Relaxed point defects in InOBr (Pmmn)

Each is one defect in a periodic cell, named by the atoms that it adds and removes. Nearby atoms may have rearranged, and its site needn't be the most stable one. Unless it was free, the lattice is the bulk crystal's, which may come from another functional.

Mg in place of one In atom (Br16In15MgO16, charge -1), loosely relaxed in r2SCAN+rVV10:
48
Lattice="7.2646 8.1075 0 7.2646 -8.1075 0 7.2646 0 -8.6554" pbc="T T T"
O 11.807 -5.064 -8.315
O 15.44 -5.101 -8.333
O 8.176 -0.98 -8.333
O 11.809 -1.016 -8.315
O 15.44 -1.026 -8.301
O 19.072 -1.016 -8.315
O 11.809 3.043 -8.314
O 15.44 3.053 -8.302
Mg 8.176 1.013 -7.87
In 15.441 -3.089 -7.678
In 11.808 -3.04 -7.668
In 11.81 5.067 -7.667
In 15.441 5.116 -7.68
In 11.745 1.013 -7.637
In 15.441 1.014 -7.636
In 19.137 1.014 -7.639
Br 6.4 1.022 -5.773
Br 9.947 1.017 -5.776
Br 10.005 -3.046 -5.718
Br 13.611 -3.014 -5.719
Br 13.624 1.032 -5.702
Br 17.265 1.022 -5.702
Br 10.006 5.086 -5.715
Br 13.613 5.071 -5.719
Br 8.18 -5.036 -2.968
Br 15.443 -1.063 -2.97
Br 11.809 -5.079 -2.932
Br 4.548 -1.023 -2.934
Br 8.176 -0.987 -2.925
Br 11.799 -1.023 -2.93
Br 8.177 2.993 -2.925
Br 11.802 3.026 -2.93
In 6.379 -5.086 -0.983
In 9.974 -5.085 -0.981
In 2.709 -0.996 -0.983
In 6.356 -1.006 -0.972
In 9.995 -1.006 -0.972
In 13.644 -0.997 -0.984
In 6.356 3.032 -0.973
In 9.996 3.032 -0.972
O 2.719 1.013 -0.366
O 13.634 1.012 -0.366
O 6.357 -3.044 -0.345
O 9.996 -3.043 -0.344
O 6.353 1.013 -0.302
O 9.999 1.013 -0.302
O 6.357 5.069 -0.346
O 9.997 5.069 -0.346

Mg in place of one In atom (Br16In15MgO16, charge +1), loosely relaxed in r2SCAN+rVV10:
48
Lattice="7.2646 8.1075 0 7.2646 -8.1075 0 7.2646 0 -8.6554" pbc="T T T"
O 11.756 -5.058 -8.351
O 15.405 -5.094 -8.431
O 8.141 -0.977 -8.361
O 19.009 -1.023 -8.366
O 11.798 -1.012 -8.275
O 15.413 -1.038 -8.29
O 11.795 3.049 -8.302
O 15.416 3.054 -8.266
Mg 8.132 1.019 -8.15
In 18.948 1.012 -7.853
In 11.817 1.025 -7.756
In 15.41 -3.101 -7.676
In 15.422 1.005 -7.68
In 11.777 -3.044 -7.624
In 11.769 5.076 -7.633
In 15.409 5.123 -7.628
Br 17.388 0.981 -5.764
Br 13.602 -3.241 -5.699
Br 9.96 -3.094 -5.679
Br 13.486 0.996 -5.703
Br 9.95 4.961 -5.709
Br 13.575 5.288 -5.692
Br 7.778 1.265 -5.549
Br 10.052 0.797 -5.243
Br 8.163 -5.101 -3.005
Br 11.796 -1.145 -2.973
Br 15.405 -0.834 -2.958
Br 11.781 3.019 -2.952
Br 11.821 -5.203 -2.935
Br 8.119 -1.141 -2.943
Br 4.503 -1.033 -2.92
Br 8.16 3.407 -2.898
In 9.964 -5.065 -1.025
In 6.337 -5.045 -1.04
In 9.932 -1.058 -1.035
In 2.691 -1.012 -0.982
In 6.329 -1.034 -0.983
In 13.603 -1.032 -1.002
In 6.349 3.069 -0.97
In 9.945 3.092 -0.998
O 6.37 1.016 -0.364
O 9.888 1.013 -0.445
O 9.979 -3.057 -0.329
O 6.312 -3.042 -0.311
O 2.73 1.02 -0.269
O 13.542 1.017 -0.287
O 6.319 5.075 -0.29
O 9.977 5.093 -0.286

Mg in place of one In atom (Br16In15MgO16, charge +3), loosely relaxed in r2SCAN+rVV10:
48
Lattice="7.2646 8.1075 0 7.2646 -8.1075 0 7.2646 0 -8.6554" pbc="T T T"
O 8.136 -0.878 -8.484
O 11.656 -5.004 -8.352
O 15.397 -0.992 -8.338
O 18.934 -0.945 -8.309
O 15.404 3.132 -8.331
O 11.856 -0.965 -8.179
Mg 8.128 1.118 -8.24
O 11.832 3.116 -8.18
In 15.413 -3.076 -7.846
In 18.885 1.079 -7.762
In 15.419 1.06 -7.71
In 15.402 5.21 -7.654
In 11.74 -3.007 -7.602
In 11.863 1.074 -7.582
In 11.763 5.167 -7.569
Br 13.629 -3.897 -5.862
Br 9.846 5.108 -5.782
Br 9.957 -3.046 -5.665
Br 13.651 1.069 -5.698
Br 17.366 1.08 -5.726
Br 8.112 1.803 -5.7
Br 13.63 5.409 -5.688
Br 10.091 0.572 -5.31
Br 15.383 -1.666 -3.084
Br 11.857 3.105 -3.001
Br 11.744 -5.08 -2.93
Br 8.093 -1.183 -2.949
Br 11.879 -0.99 -2.927
Br 4.412 -0.911 -2.875
Br 15.444 0.801 -2.901
Br 8.119 3.729 -2.935
In 6.157 -5.013 -0.978
In 6.311 -0.962 -0.973
In 9.922 -0.993 -1.049
In 9.922 3.164 -0.988
In 10.138 -5.039 -0.926
In 13.495 -0.934 -0.868
In 6.3 3.14 -0.881
In 2.799 -0.907 -0.834
O 9.867 1.084 -0.471
O 10.012 -3.015 -0.363
O 6.348 1.088 -0.359
O 6.255 -2.996 -0.303
O 6.29 5.156 -0.263
O 9.958 5.174 -0.283
O 8.134 -5.038 -0.228
O 13.469 1.098 -0.162
O 2.806 1.097 -0.119

Mg in place of one In atom (Br16In15MgO16, atomic moments summing to 0.8 μB), loosely relaxed in r2SCAN+rVV10:
48
Lattice="7.2646 8.1075 0 7.2646 -8.1075 0 7.2646 0 -8.6554" pbc="T T T"
O 15.444 -5.092 -8.351
O 8.18 -0.971 -8.351
O 11.819 -5.059 -8.316
O 11.805 -1.005 -8.318
O 15.444 -1.013 -8.3
O 19.085 -1.006 -8.317
O 11.805 3.049 -8.316
O 15.444 3.057 -8.297
Mg 8.18 1.021 -7.989
In 15.445 -3.079 -7.675
In 11.812 -3.032 -7.657
In 11.744 1.022 -7.688
In 15.444 1.022 -7.652
In 19.144 1.021 -7.689
In 11.813 5.076 -7.656
In 15.445 5.126 -7.675
Br 10 -3.026 -5.715
Br 13.622 -3.021 -5.72
Br 6.475 1.028 -5.716
Br 9.877 1.024 -5.717
Br 13.564 1.033 -5.693
Br 17.322 1.026 -5.691
Br 10.002 5.077 -5.717
Br 13.624 5.091 -5.719
Br 8.188 -5.051 -2.988
Br 15.456 -1.051 -2.98
Br 11.812 -5.081 -2.942
Br 4.548 -1.017 -2.942
Br 8.194 -1.001 -2.926
Br 11.796 -1.019 -2.942
Br 8.186 3.011 -2.921
Br 11.798 3.026 -2.942
In 6.379 -5.062 -1
In 9.981 -5.062 -0.998
In 2.716 -1.003 -0.998
In 6.363 -1.004 -0.978
In 9.999 -1.004 -0.975
In 13.644 -1.003 -1
In 6.361 3.046 -0.974
In 9.998 3.046 -0.973
O 2.725 1.022 -0.378
O 13.636 1.022 -0.377
O 6.357 -3.032 -0.34
O 10.004 -3.032 -0.341
O 6.357 1.021 -0.303
O 10.001 1.021 -0.303
O 6.357 5.074 -0.341
O 10.003 5.074 -0.341

Mg in place of one In atom (Br16In15MgO16, charge +2, atomic moments summing to 0.8 μB), loosely relaxed in r2SCAN+rVV10:
48
Lattice="7.2646 8.1075 0 7.2646 -8.1075 0 7.2646 0 -8.6554" pbc="T T T"
O 15.405 -5.086 -8.578
O 11.705 -5.065 -8.394
O 8.132 -0.967 -8.379
O 15.401 -1.045 -8.338
O 18.961 -1.006 -8.341
O 15.408 3.056 -8.301
O 11.838 -1.022 -8.226
O 11.798 3.049 -8.244
Mg 8.127 1.042 -8.111
In 15.412 -3.108 -7.757
In 18.908 1.026 -7.841
In 11.847 1.022 -7.687
In 15.422 1 -7.722
In 11.768 -3.073 -7.628
In 11.745 5.09 -7.6
In 15.401 5.119 -7.611
Br 13.605 -3.723 -5.776
Br 17.384 1.036 -5.765
Br 9.978 -3.101 -5.655
Br 13.587 0.922 -5.72
Br 9.875 5.165 -5.731
Br 13.573 5.186 -5.658
Br 8.064 1.782 -5.564
Br 10.063 0.566 -5.304
Br 8.167 -5.671 -3.084
Br 8.105 -1.267 -2.972
Br 11.848 -1.187 -2.951
Br 15.417 -0.496 -2.989
Br 11.778 3.026 -2.981
Br 11.805 -5.19 -2.924
Br 4.455 -1.058 -2.897
Br 8.122 3.873 -2.821
In 9.926 -1.062 -1.06
In 6.268 -5.072 -1.024
In 10.032 -5.098 -0.987
In 6.319 -1.028 -0.99
In 9.911 3.114 -1.026
In 2.74 -0.997 -0.886
In 13.554 -1.016 -0.916
In 6.333 3.094 -0.939
O 9.869 1.019 -0.494
O 9.986 -3.075 -0.369
O 6.362 1.028 -0.388
O 6.29 -3.057 -0.328
O 9.966 5.111 -0.25
O 2.753 1.015 -0.203
O 13.521 1.02 -0.234
O 6.288 5.098 -0.235
